Relaxed structures from a DFT study of Er on C's site in SiC (P63mc)

They can include metastable forms and reference structures, such as a clean host or a free molecule. Learned potentials proposed many of the starting structures, and made any amorphous part.

A periodic cell (C47ErSi48, charge +1, atomic moments summing to 1.1 μB), relaxed in r2SCAN:
96
Lattice="0 0 10.0772 9.2335 5.3309 0 0 10.6619 0" pbc="T T T"
Si 1.502 2.689 0.003
Si 4.586 2.683 0.019
Si 3.054 5.334 0.023
Si 6.116 5.335 0.018
Si 4.605 7.998 0.011
Si 7.668 8.028 0.017
Si 6.138 10.677 0.023
Si 9.2 10.677 0.018
Si 7.654 13.344 0.002
Er 0.538 10.343 1.175
C 1.49 7.988 1.848
C 1.494 2.663 1.898
C 4.58 2.686 1.898
C 3.026 5.344 1.898
C 6.073 5.362 1.902
C 4.587 8.013 1.88
C 7.626 8.045 1.901
C 3.06 10.701 1.859
C 6.118 10.691 1.898
C 9.195 10.68 1.897
C 7.671 13.365 1.896
Si 3.043 1.797 2.528
Si 1.496 4.457 2.52
Si 4.554 4.46 2.525
Si 3.05 7.139 2.526
Si 6.101 7.135 2.518
Si 4.577 9.778 2.526
Si 7.646 9.812 2.524
Si 6.117 12.465 2.52
Si 9.195 12.455 2.525
Si 7.58 4.498 2.608
Si 9.128 7.173 2.614
Si 2.009 9.499 2.902
C 3.047 1.782 4.425
C 4.582 4.448 4.415
C 1.508 4.46 4.411
C 3.06 7.1 4.424
C 6.127 7.123 4.416
C 4.611 9.79 4.423
C 7.669 9.8 4.415
C 6.124 12.454 4.41
C 9.214 12.463 4.423
C 7.643 4.455 4.488
C 9.196 7.146 4.493
C 1.56 9.763 4.644
Si 1.519 2.7 5.035
Si 4.59 2.68 5.039
Si 3.051 5.331 5.042
Si 6.098 5.349 5.042
Si 9.202 5.35 5.03
Si 4.59 8.009 5.041
Si 7.648 8.038 5.043
Si 6.137 10.683 5.04
Si 9.208 10.676 5.037
Si 7.654 13.329 5.033
Si 1.539 7.954 5.102
Si 3.112 10.685 5.101
C 1.523 2.716 6.912
C 4.593 2.684 6.931
C 3.048 5.334 6.932
C 6.08 5.342 6.918
C 4.587 8.01 6.932
C 7.643 8.053 6.918
C 6.132 10.682 6.931
C 9.202 10.668 6.93
C 7.64 13.312 6.91
C 9.193 5.349 7.038
C 1.534 7.957 6.956
C 3.104 10.68 6.957
Si 1.641 0.983 7.49
Si 7.513 6.323 7.492
Si 9.202 14.074 7.49
Si 3.067 3.578 7.574
Si 6.122 3.567 7.563
Si 1.515 6.187 7.578
Si 4.559 6.238 7.574
Si 3.064 8.89 7.566
Si 6.108 8.922 7.573
Si 9.203 8.904 7.564
Si 7.665 11.546 7.572
Si 4.628 11.584 7.58
Si 9.158 5.372 8.96
C 1.552 0.925 9.359
C 7.62 6.264 9.406
C 9.21 14.179 9.356
C 3.051 3.561 9.466
C 6.129 3.571 9.455
C 1.518 6.201 9.458
C 4.585 6.226 9.462
C 3.066 8.888 9.451
C 6.131 8.907 9.461
C 9.204 8.899 9.457
C 4.615 11.576 9.462
C 7.671 11.569 9.464
Si 1.541 7.964 10.041
Si 3.098 10.67 10.047

A periodic cell (C47ErSi48, atomic moments summing to 0.5 μB), relaxed in r2SCAN:
96
Lattice="0 0 10.0772 9.2335 5.3309 0 0 10.6619 0" pbc="T T T"
Si 3.08 5.308 0.009
Si 6.152 5.309 0.012
Si 1.544 7.938 0
Si 4.594 7.979 0.014
Si 3.067 10.642 0.025
Si 6.119 10.649 0.009
Si 4.602 13.31 0.018
Er 9.011 6.22 1.579
C 1.546 2.71 1.897
C 4.601 2.685 1.9
C 3.1 5.349 1.886
C 0.003 5.372 1.869
C 6.162 5.352 1.901
C 1.541 7.971 1.878
C 4.604 8.002 1.896
C 7.616 8.133 1.889
C 3.125 10.674 1.894
C 6.104 10.685 1.885
C 7.657 13.242 1.879
Si 3.063 1.778 2.531
Si 1.567 4.525 2.523
Si 4.624 4.455 2.526
Si 3.072 7.114 2.513
Si 6.13 7.135 2.542
Si 1.529 9.779 2.49
Si 4.603 9.779 2.524
Si 7.643 9.899 2.525
Si 6.112 12.429 2.516
Si 9.229 12.452 2.506
Si 7.648 14.967 2.58
Si 9.212 8.153 2.971
C 3.057 1.77 4.428
C 4.604 4.441 4.42
C 1.542 4.459 4.434
C 3.074 7.1 4.404
C 6.143 7.102 4.435
C 1.543 9.754 4.426
C 4.6 9.765 4.42
C 7.662 9.8 4.436
C 6.121 12.427 4.406
C 9.217 12.445 4.404
C 9.206 7.131 4.486
C 7.644 15.062 4.473
Si 4.601 2.663 5.041
Si 1.541 7.988 5.016
Si 4.597 7.993 5.043
Si 3.058 10.643 5.041
Si 9.221 10.679 5.045
Si 7.654 13.296 5.037
Si 9.218 15.958 4.989
Si 1.561 2.675 5.098
Si 3.084 5.338 5.052
Si 6.137 5.312 5.059
Si 7.638 8.016 5.103
Si 6.115 10.668 5.055
C 4.601 2.656 6.93
C 3.076 5.316 6.937
C 6.137 5.323 6.944
C 1.55 7.957 6.89
C 4.596 7.982 6.931
C 6.123 10.649 6.936
C 3.062 10.652 6.935
C 9.219 10.657 6.928
C 7.649 13.278 6.903
C 9.218 15.965 6.914
C 1.529 2.663 6.957
C 7.669 8.001 6.959
Si 9.217 14.116 7.446
Si 7.675 6.213 7.542
Si 1.53 11.54 7.545
Si 3.077 3.546 7.576
Si 1.537 6.197 7.558
Si 4.605 6.21 7.575
Si 3.058 8.871 7.557
Si 6.118 8.882 7.569
Si 9.22 8.889 7.56
Si 4.595 11.544 7.57
Si 7.667 11.52 7.563
Si 6.142 14.199 7.561
C 9.221 13.969 9.294
C 1.551 6.176 9.446
C 7.696 6.202 9.434
C 9.217 8.89 9.449
C 7.66 11.501 9.45
C 3.07 3.529 9.463
C 4.616 6.204 9.465
C 3.058 8.868 9.455
C 6.115 8.876 9.451
C 1.509 11.52 9.453
C 4.593 11.541 9.456
C 6.149 14.196 9.459
Si 0 10.38 9.637
Si 1.513 2.667 10.074
Si 7.664 8.037 10.051
Si 9.223 10.667 10.074
Si 7.662 13.264 10.074

A periodic cell (C47ErSi48, charge -1), relaxed in r2SCAN:
96
Lattice="0 0 10.0772 9.2335 5.3309 0 0 10.6619 0" pbc="T T T"
Si 1.516 2.691 0.036
Si 4.596 2.689 0.03
Si 3.049 5.339 0.026
Si 6.082 5.364 0.008
Si 4.622 8.009 0.002
Si 7.644 8.065 0.008
Si 3.068 10.678 0.01
Si 6.134 10.703 0.027
Si 9.208 10.683 0.026
Si 7.675 13.366 0.028
Er 0.717 10.075 1.603
C 1.572 2.74 1.905
C 4.623 2.675 1.911
C 3.076 5.324 1.901
C 6.077 5.361 1.89
C 1.591 7.884 1.882
C 4.692 7.978 1.851
C 7.68 8.041 1.886
C 3.123 10.699 1.891
C 6.162 10.684 1.902
C 9.229 10.672 1.906
C 7.699 13.329 1.911
Si 3.07 1.792 2.53
Si 4.589 4.446 2.523
Si 1.541 4.47 2.535
Si 0.008 7.103 2.54
Si 6.179 7.116 2.506
Si 9.232 7.13 2.487
Si 7.688 9.795 2.52
Si 6.157 12.451 2.534
Si 7.583 4.486 2.563
Si 3.174 7.079 2.553
Si 4.663 9.74 2.553
Si 2.473 9.237 2.991
C 3.063 1.794 4.434
C 4.595 4.445 4.414
C 1.527 4.461 4.433
C 6.157 7.119 4.409
C 9.221 7.153 4.432
C 7.689 9.806 4.413
C 6.148 12.455 4.431
C 9.221 12.458 4.44
C 7.636 4.446 4.471
C 3.086 7.08 4.467
C 1.539 9.771 4.484
C 4.649 9.802 4.465
Si 1.515 2.685 5.049
Si 4.608 2.681 5.048
Si 6.115 5.338 5.038
Si 9.196 5.364 4.994
Si 7.692 8.033 5.019
Si 9.224 10.676 5.049
Si 3.069 5.316 5.071
Si 1.528 7.969 5.109
Si 4.626 8.004 5.056
Si 3.097 10.702 5.102
Si 6.17 10.693 5.068
Si 7.67 13.351 5.062
C 1.524 2.684 6.946
C 4.601 2.684 6.94
C 6.093 5.343 6.906
C 9.197 5.361 6.919
C 4.608 8.015 6.942
C 7.669 8.057 6.893
C 9.213 10.682 6.939
C 3.053 5.331 6.951
C 1.526 8.003 6.971
C 3.069 10.683 6.966
C 6.149 10.7 6.951
C 7.681 13.346 6.953
Si 7.603 6.285 7.453
Si 1.518 0.91 7.561
Si 3.062 3.565 7.585
Si 6.137 3.579 7.569
Si 1.52 6.217 7.58
Si 4.58 6.237 7.571
Si 3.074 8.899 7.574
Si 6.139 8.924 7.566
Si 9.214 8.904 7.565
Si 4.611 11.58 7.585
Si 7.684 11.576 7.591
Si 9.216 14.241 7.566
C 7.455 6.374 9.289
C 6.126 8.952 9.449
C 1.49 0.908 9.462
C 3.059 3.566 9.471
C 6.134 3.587 9.467
C 1.513 6.215 9.458
C 4.556 6.238 9.453
C 3.075 8.898 9.461
C 9.21 8.906 9.462
C 4.597 11.586 9.467
C 7.682 11.587 9.478
C 9.214 14.266 9.459
Si 8.95 5.533 9.736
Si 1.549 7.979 10.068

A periodic cell (C91ErSi92, charge -1), relaxed in r2SCAN:
184
Lattice="1.5389 7.9964 10.0772 10.7724 7.9964 0 -9.2335 10.6619 0" pbc="T T T"
Si -1.545 2.67 0.002
Si 1.548 2.673 0.004
Si -3.08 5.329 0.003
Si -0.001 5.324 0.005
Si 3.078 5.332 0.003
Si -3.069 10.661 -0.001
Si 6.16 10.658 0.001
Si -4.619 13.323 0.004
Si -1.545 13.325 0.005
Si 4.627 13.325 0.009
C -4.537 7.955 1.841
C 7.635 8.042 1.824
C -6.097 10.706 1.827
C -3.163 15.95 1.841
C 1.547 2.682 1.888
C -0.005 5.327 1.889
C 3.056 5.335 1.887
C -1.516 7.992 1.883
C 1.535 7.995 1.881
C 4.589 7.992 1.881
C -3.047 10.65 1.881
C 0.011 10.655 1.884
C 3.085 10.657 1.882
C 6.159 10.654 1.887
C 9.23 10.67 1.886
C -4.626 13.308 1.891
C -1.556 13.315 1.889
C 1.541 13.29 1.876
C 4.637 13.315 1.892
C 7.703 13.313 1.887
C -0.005 15.908 1.864
C 3.086 15.909 1.869
Er 1.534 17.745 2.119
Si -1.538 4.427 2.516
Si 1.53 4.438 2.518
Si -3.045 7.087 2.498
Si 0.007 7.103 2.513
Si 3.067 7.106 2.511
Si 6.118 7.065 2.512
Si -4.577 9.732 2.517
Si -1.523 9.767 2.511
Si 1.546 9.771 2.509
Si 4.622 9.761 2.51
Si 7.709 9.773 2.508
Si -6.173 12.434 2.512
Si -3.083 12.421 2.514
Si -0.017 12.43 2.51
Si 3.098 12.429 2.512
Si 6.165 12.426 2.514
Si 1.539 15.013 2.539
Si -4.654 15.084 2.5
Si -1.606 15.114 2.538
Si 4.684 15.112 2.54
Si 10.777 9.748 2.554
Si -0.84 17.336 2.816
Si 3.92 17.338 2.822
C 1.541 4.454 4.414
C -0.001 7.106 4.405
C 3.073 7.109 4.405
C -4.587 9.783 4.427
C -1.529 9.771 4.406
C 1.544 9.772 4.401
C 4.617 9.774 4.406
C 7.704 9.773 4.411
C -6.166 12.438 4.415
C -3.08 12.433 4.413
C -0.001 12.439 4.404
C 3.079 12.441 4.404
C 6.16 12.431 4.412
C 9.229 12.448 4.412
C -4.627 15.1 4.404
C -1.55 15.079 4.439
C 1.54 15.093 4.426
C 4.628 15.075 4.438
C 7.697 15.101 4.396
C -3.103 17.778 4.42
C -0.007 17.756 4.425
C 3.088 17.755 4.431
C 1.54 20.511 4.481
Si -0.001 5.331 5.032
Si -1.543 7.991 5.019
Si 1.536 7.994 5.02
Si 4.604 8 5.034
Si -3.058 10.665 5.047
Si 0.007 10.664 5.019
Si 3.079 10.667 5.019
Si 6.159 10.657 5.029
Si -4.62 13.325 5.03
Si -1.544 13.311 5.048
Si 1.538 13.311 5.043
Si 4.623 13.308 5.049
Si 7.694 13.33 5.032
Si -6.157 15.998 5.032
Si -3.089 15.991 5.036
Si 6.164 15.992 5.035
Si 1.54 18.716 5.008
Si 9.236 10.685 5.054
Si -0.005 15.961 5.077
Si 3.086 15.96 5.08
Si -1.561 18.677 5.066
Si 4.643 18.676 5.072
Si 3.077 21.348 5.056
C 1.538 8.004 6.904
C -3.067 10.666 6.933
C 0.003 10.675 6.898
C 3.078 10.676 6.898
C 6.154 10.66 6.919
C -4.615 13.326 6.921
C -1.536 13.319 6.934
C 1.539 13.323 6.929
C 4.615 13.319 6.933
C 7.689 13.327 6.923
C 10.771 13.331 6.923
C -6.153 15.997 6.924
C -3.079 15.992 6.926
C 0.003 15.982 6.945
C 3.078 15.981 6.948
C 6.157 15.994 6.921
C 9.223 15.988 6.9
C -4.613 18.66 6.913
C -1.538 18.661 6.935
C 1.542 18.65 6.91
C 4.624 18.66 6.943
C -0.009 21.33 6.938
C 3.091 21.331 6.942
Si -0.019 8.902 7.503
Si 3.092 8.905 7.51
Si 9.229 14.217 7.548
Si -1.532 11.548 7.565
Si 1.54 11.545 7.552
Si 4.617 11.547 7.559
Si 7.689 11.549 7.561
Si -3.076 14.212 7.553
Si 0 14.204 7.569
Si 3.078 14.204 7.569
Si 6.151 14.218 7.553
Si -7.695 16.887 7.551
Si -4.616 16.886 7.553
Si -1.54 16.881 7.557
Si 1.54 16.88 7.563
Si 4.622 16.878 7.561
Si 7.693 16.884 7.55
Si 3.078 19.55 7.555
Si -3.079 19.551 7.558
Si 0.005 19.551 7.555
Si 6.167 19.551 7.566
Si 1.539 22.213 7.555
Si 4.624 22.216 7.561
C 3.126 8.933 9.367
C 1.54 11.548 9.447
C -3.077 14.21 9.44
C 6.146 14.223 9.439
C 9.224 14.215 9.445
C -4.608 16.882 9.448
C -1.528 16.884 9.44
C 4.615 16.881 9.448
C 7.685 16.883 9.437
C 10.722 16.927 9.361
C -3.067 19.546 9.443
C 0.007 19.546 9.446
C 3.079 19.543 9.447
C -1.542 22.206 9.446
C 1.539 22.206 9.448
C 3.078 24.888 9.449
C -1.54 11.556 9.454
C 4.622 11.556 9.451
C 0.001 14.212 9.457
C 3.075 14.212 9.457
C 1.541 16.882 9.451
C 6.159 19.548 9.454
C 4.623 22.208 9.453
Si 1.537 8.134 9.913
Si 9.232 16.004 10.045
Si -4.616 18.67 10.05
Si 7.667 13.317 10.064
Si -3.054 15.982 10.063
Si 0.003 15.991 10.076
Si 3.078 15.991 10.075
Si 6.153 15.992 10.076
Si 1.541 18.658 10.076
Si 4.62 18.656 10.074
Si 3.079 21.32 10.066
Si 1.527 23.981 10.052
Si 4.63 23.983 10.056

A periodic cell (C91ErSi92, charge +1), relaxed in r2SCAN:
184
Lattice="1.5389 7.9964 10.0772 10.7724 7.9964 0 -9.2335 10.6619 0" pbc="T T T"
Si -1.527 2.668 0.015
Si 1.538 2.68 0.007
Si -3.075 5.333 0.01
Si -0.002 5.331 0.017
Si 3.083 5.335 0.017
Si 6.152 5.328 0.001
Si -4.604 7.99 0.004
Si -1.539 7.995 0.014
Si 1.535 7.994 0.014
Si 4.612 7.997 0.016
Si 7.68 7.983 0.009
Si -3.076 10.659 0.012
Si -0.002 10.663 0.015
Si 3.079 10.665 0.016
Si 6.167 10.663 0.014
Si -4.62 13.327 0.01
Si -1.546 13.323 0.009
Si 1.536 13.329 0.011
Si 4.631 13.322 0.016
Er 1.966 18.248 1.129
C 1.584 2.72 1.885
C -0.001 5.333 1.9
C 3.096 5.357 1.9
C -4.618 8 1.891
C -1.542 8 1.902
C 1.53 8.001 1.901
C 4.596 8.007 1.899
C 7.627 8.009 1.885
C -6.16 10.654 1.892
C -3.074 10.664 1.897
C 0.003 10.672 1.903
C 3.076 10.669 1.903
C 6.159 10.667 1.895
C 9.218 10.677 1.888
C -4.615 13.321 1.893
C -1.544 13.327 1.892
C 1.544 13.344 1.896
C 4.623 13.324 1.898
C 7.69 13.338 1.891
C -3.074 15.995 1.883
C 0.005 15.984 1.873
C 3.099 15.996 1.89
Si -1.548 4.435 2.513
Si 1.557 4.457 2.511
Si -3.082 7.107 2.518
Si -0.003 7.109 2.518
Si 3.072 7.122 2.516
Si 6.133 7.112 2.513
Si -4.601 9.773 2.524
Si -1.536 9.779 2.52
Si 1.538 9.777 2.52
Si 4.621 9.782 2.516
Si 7.696 9.776 2.52
Si 10.797 9.777 2.53
Si -3.075 12.441 2.523
Si 3.079 12.448 2.521
Si 6.161 12.437 2.524
Si -6.161 12.45 2.533
Si 0 12.455 2.518
Si -4.607 15.102 2.511
Si -1.53 15.11 2.514
Si 1.537 15.117 2.54
Si 4.629 15.092 2.525
Si -0.089 17.792 2.6
Si 3.369 17.617 2.898
C 1.545 4.435 4.404
C -0.001 7.107 4.426
C 3.075 7.11 4.427
C -4.605 9.776 4.428
C -1.535 9.776 4.414
C 1.541 9.775 4.429
C 4.622 9.777 4.41
C 7.699 9.765 4.418
C -6.152 12.423 4.432
C -3.07 12.44 4.419
C 3.079 12.449 4.412
C 6.157 12.434 4.419
C 9.224 12.428 4.402
C 0.005 12.454 4.41
C -4.603 15.095 4.402
C -1.53 15.108 4.411
C 1.55 15.12 4.438
C 4.62 15.095 4.429
C 7.686 15.098 4.409
C -3.074 17.767 4.405
C 1.545 20.437 4.449
C -0.016 17.763 4.486
C 3.141 17.733 4.662
Si -0.011 5.307 4.998
Si -1.558 7.993 5.009
Si 1.536 7.999 5.014
Si 4.633 7.997 5.006
Si -3.068 10.668 5.045
Si -0.003 10.684 5.011
Si 3.089 10.679 5.013
Si 6.166 10.658 5.036
Si 9.239 10.653 5.041
Si -4.61 13.322 5.039
Si -1.535 13.338 5.037
Si 1.543 13.336 5.044
Si 4.624 13.32 5.045
Si 7.694 13.319 5.034
Si -6.14 15.974 4.998
Si -3.069 15.993 5.027
Si 6.155 15.99 5.048
Si 3.074 21.316 5.044
Si 3.095 15.944 5.14
Si -0.003 15.995 5.064
Si -1.544 18.656 5.061
Si 1.537 18.66 5.07
Si 4.669 18.67 5.14
C -3.074 10.667 6.936
C -0.01 10.705 6.894
C 3.09 10.701 6.895
C 6.159 10.661 6.928
C -4.605 13.32 6.932
C -1.537 13.34 6.929
C 1.542 13.33 6.936
C 4.621 13.333 6.935
C 7.691 13.325 6.925
C 10.739 13.293 6.876
C -6.123 15.962 6.877
C -3.069 15.992 6.918
C 0.004 15.989 6.949
C 6.144 15.995 6.936
C 9.187 15.983 6.891
C -4.584 18.65 6.889
C -1.538 18.657 6.947
C -0.009 21.314 6.933
C 3.083 21.319 6.936
C 1.528 8.001 6.999
C 3.077 15.969 6.998
C 1.54 18.659 6.965
C 4.64 18.67 6.998
Si -7.698 16.715 7.438
Si -0.16 8.975 7.466
Si 3.209 8.965 7.465
Si 9.222 14.207 7.545
Si -4.602 16.873 7.53
Si 7.696 11.547 7.564
Si -1.552 11.577 7.565
Si 1.541 11.563 7.558
Si 4.638 11.569 7.562
Si -3.074 14.221 7.56
Si 0.003 14.219 7.572
Si 3.081 14.202 7.596
Si 6.156 14.219 7.566
Si -1.534 16.879 7.568
Si 1.537 16.88 7.589
Si 4.615 16.879 7.595
Si 7.665 16.888 7.567
Si 0.001 19.543 7.579
Si 3.078 19.546 7.588
Si -3.057 19.552 7.563
Si 6.171 19.552 7.597
Si 1.528 22.183 7.555
Si 4.628 22.185 7.553
Si 1.486 8.011 8.92
C 3.099 8.901 9.347
C 3.077 24.807 9.295
C 9.233 14.215 9.438
C -4.602 16.87 9.423
C 10.724 16.898 9.377
C 1.534 22.206 9.449
C 1.541 11.546 9.45
C -1.529 11.552 9.455
C 4.619 11.553 9.453
C -3.074 14.216 9.454
C 0.002 14.215 9.463
C 3.079 14.205 9.479
C 6.157 14.219 9.458
C -1.538 16.88 9.462
C 1.536 16.882 9.478
C 4.616 16.881 9.479
C 7.691 16.881 9.458
C -3.083 19.544 9.459
C -0.005 19.546 9.469
C 6.168 19.548 9.48
C 3.077 19.551 9.478
C -1.544 22.21 9.457
C 4.625 22.197 9.452
Si 4.658 23.956 10.04
Si -4.603 18.635 10.057
Si 1.52 23.974 10.056

A periodic cell (C91ErSi92, charge +3), relaxed in r2SCAN:
184
Lattice="1.5389 7.9964 10.0772 10.7724 7.9964 0 -9.2335 10.6619 0" pbc="T T T"
Si -3.075 5.32 0.009
Si 0.002 5.327 0.009
Si 3.073 5.332 0.007
Si -4.613 7.988 0.01
Si -1.539 7.987 0.017
Si 1.535 7.993 0.013
Si 4.597 7.99 0.006
Si -6.148 10.647 0.01
Si -3.078 10.655 0.02
Si 0.003 10.659 0.021
Si 3.079 10.662 0.016
Si 6.157 10.662 0.01
Si -4.619 13.325 0.014
Si -1.552 13.314 0.014
Si 1.542 13.329 0.016
Si 4.622 13.331 0.012
Er 1.013 18.355 1.054
C 1.592 2.678 1.892
C 0.007 5.309 1.898
C 3.089 5.337 1.896
C -4.623 7.997 1.894
C -1.541 7.986 1.903
C 1.536 7.992 1.901
C 4.609 7.999 1.895
C 7.692 7.971 1.878
C 9.294 10.542 1.874
C -6.112 10.684 1.902
C -3.064 10.66 1.901
C 0.008 10.664 1.905
C 3.082 10.669 1.902
C 6.17 10.654 1.896
C -4.593 13.334 1.897
C -1.537 13.321 1.896
C 7.704 13.292 1.891
C 1.539 13.355 1.899
C 4.607 13.353 1.896
C -3.082 15.989 1.884
C -0.023 16.006 1.884
C 3.009 16.101 1.88
Si -1.52 4.404 2.516
Si 1.561 4.454 2.524
Si -3.079 7.089 2.519
Si -0.001 7.1 2.521
Si 3.073 7.11 2.522
Si 6.129 7.094 2.512
Si 7.699 9.748 2.542
Si -4.584 9.77 2.537
Si -1.531 9.77 2.523
Si 1.543 9.772 2.522
Si 4.62 9.776 2.521
Si -3.067 12.433 2.533
Si 0.004 12.446 2.524
Si 6.152 12.438 2.527
Si -6.106 12.457 2.54
Si 3.074 12.453 2.523
Si -4.61 15.102 2.523
Si -1.562 15.084 2.522
Si 1.52 15.125 2.548
Si 4.606 15.136 2.529
Si 3.189 17.855 2.663
Si 1.674 20.48 2.656
Si -0.292 17.603 2.883
C 1.544 4.429 4.415
C -0.003 7.097 4.427
C 3.075 7.103 4.429
C -4.618 9.772 4.427
C -1.542 9.768 4.413
C 1.539 9.77 4.429
C 4.617 9.772 4.413
C 7.695 9.75 4.434
C -6.145 12.438 4.433
C -3.075 12.433 4.425
C 0 12.447 4.412
C 6.144 12.432 4.416
C 9.222 12.41 4.4
C 3.071 12.451 4.411
C -4.606 15.096 4.411
C -1.541 15.094 4.424
C 1.523 15.12 4.439
C 4.598 15.113 4.416
C 7.677 15.089 4.404
C -3.08 17.764 4.412
C 3.087 17.779 4.497
C 1.553 20.433 4.492
C -0.06 17.733 4.648
Si -0.013 5.303 5.003
Si -1.565 7.986 5.001
Si 1.538 7.993 5.006
Si 4.625 7.995 5.014
Si -3.077 10.66 5.045
Si -0.008 10.676 5.008
Si 3.082 10.679 5.01
Si 6.151 10.66 5.044
Si -1.541 13.318 5.049
Si 1.534 13.329 5.046
Si 4.609 13.331 5.038
Si 7.681 13.314 5.028
Si -6.139 15.974 5.013
Si -3.077 15.985 5.046
Si 6.145 15.99 5.04
Si 9.222 10.651 5.065
Si -4.604 13.324 5.052
Si -0.021 15.939 5.142
Si 3.07 15.986 5.076
Si -1.592 18.663 5.136
Si 1.533 18.65 5.109
Si 4.639 18.669 5.088
Si 3.104 21.323 5.08
C -3.08 10.659 6.935
C -0.01 10.697 6.891
C 3.09 10.703 6.896
C 6.153 10.66 6.935
C -4.607 13.32 6.94
C -1.54 13.329 6.939
C 1.537 13.327 6.935
C 4.614 13.337 6.927
C 7.683 13.316 6.917
C 10.737 13.288 6.883
C -6.125 15.961 6.895
C -3.075 15.99 6.935
C 6.14 15.989 6.928
C 9.185 15.973 6.882
C -4.576 18.647 6.901
C -0.011 21.308 6.944
C 1.542 7.995 6.988
C -0.004 15.966 6.997
C 3.07 15.99 6.952
C -1.553 18.659 6.993
C 1.539 18.653 6.977
C 4.622 18.66 6.961
C 3.087 21.318 6.956
Si -0.151 8.96 7.439
Si -7.7 16.708 7.442
Si 3.235 8.976 7.46
Si 1.54 11.56 7.549
Si 9.21 14.199 7.525
Si 7.659 16.883 7.549
Si 7.689 11.545 7.567
Si -1.556 11.563 7.56
Si 4.634 11.577 7.561
Si -3.075 14.214 7.572
Si -0.002 14.198 7.595
Si 3.075 14.215 7.573
Si 6.149 14.216 7.558
Si -4.604 16.874 7.553
Si -1.543 16.871 7.596
Si 1.536 16.872 7.598
Si 4.608 16.878 7.576
Si -0.002 19.538 7.595
Si 3.082 19.54 7.594
Si 6.16 19.545 7.581
Si -3.065 19.557 7.592
Si 1.527 22.178 7.56
Si 4.634 22.188 7.572
Si 1.574 8.014 8.87
C 10.726 16.884 9.317
C 3.061 24.831 9.321
C 3.096 8.89 9.394
C 1.543 11.54 9.446
C 9.207 14.198 9.42
C -4.618 16.883 9.448
C -1.532 11.536 9.459
C 4.614 11.547 9.458
C -3.073 14.212 9.464
C 0.001 14.2 9.479
C 3.074 14.211 9.465
C 6.147 14.213 9.453
C -1.543 16.875 9.48
C 1.536 16.878 9.482
C 4.61 16.881 9.467
C 7.676 16.881 9.451
C -3.089 19.545 9.478
C -0.003 19.541 9.478
C 6.16 19.549 9.473
C 3.081 19.551 9.48
C -1.545 22.203 9.458
C 1.532 22.195 9.456
C 4.618 22.222 9.467
Si 0.013 10.657 10.046
Si 9.171 15.961 10.029
Si 1.482 23.95 10.034
Si 3.076 10.671 10.075
Si 7.668 13.311 10.074
Si 4.625 23.998 10.053
